Relaxed structures from a DFT study of the aqueous cleavage of the Si-N bond of Si(OH)3-NH2 (a cluster model of silicon nitride) by acid hydrolysis with H3O⁺; no further explicit waters

They can include metastable forms and fragments. Learned potentials proposed many of the starting structures.

The reactants' complex (8 H, 1 N, 4 O and 1 Si atoms, charge +1, singlet), relaxed in B3LYP-D4 in a continuum of water:
14
pbc="F F F"
O -1.575 0.813 0.702
Si -0.002 0.47 0.834
O 0.614 1.038 2.215
O 0.952 0.764 -0.414
N -0.109 -1.351 1.029
O 0.329 0.262 -2.905
H -1.894 1.723 0.6
H 1.571 1.135 2.341
H 0.817 -1.786 1.157
H -0.676 -1.63 1.843
H -0.533 -1.813 0.21
H 0.402 -0.681 -3.126
H -0.589 0.495 -3.119
H 0.692 0.561 -1.366

The products' complex (8 H, 1 N, 4 O and 1 Si atoms, charge +1, singlet), relaxed in B3LYP-D4 in a continuum of water:
14
pbc="F F F"
O -1.064 0.021 2.57
Si -0.086 0.462 1.341
O 0.399 -0.8 0.408
O 1.141 1.186 2.134
N 0.154 -0.822 -2.39
O -0.805 1.399 0.214
H -1.908 -0.41 2.37
H 0.878 -1.545 0.804
H 1.88 1.553 1.625
H -0.808 -0.565 -2.644
H 0.802 -0.129 -2.783
H -1.204 2.241 0.482
H 0.37 -1.747 -2.783
H 0.251 -0.845 -1.349

An intermediate (8 H, 1 N, 4 O and 1 Si atoms, charge +1, singlet), relaxed in B3LYP-D4 in a continuum of water:
14
pbc="F F F"
O 1.052 1.264 -0.152
Si -0.067 0.08 0.013
O -0.544 -0.777 -1.302
O -0.58 -0.372 1.503
N -1.493 1.289 -0.193
O 1.526 -1.246 0.275
H 1.988 1.081 0.017
H -0.03 -1.55 -1.575
H -0.027 -0.939 2.059
H -1.465 1.774 -1.099
H -2.407 0.825 -0.14
H -1.493 2.019 0.529
H 1.32 -2.178 0.473
H 2.22 -1.269 -0.407
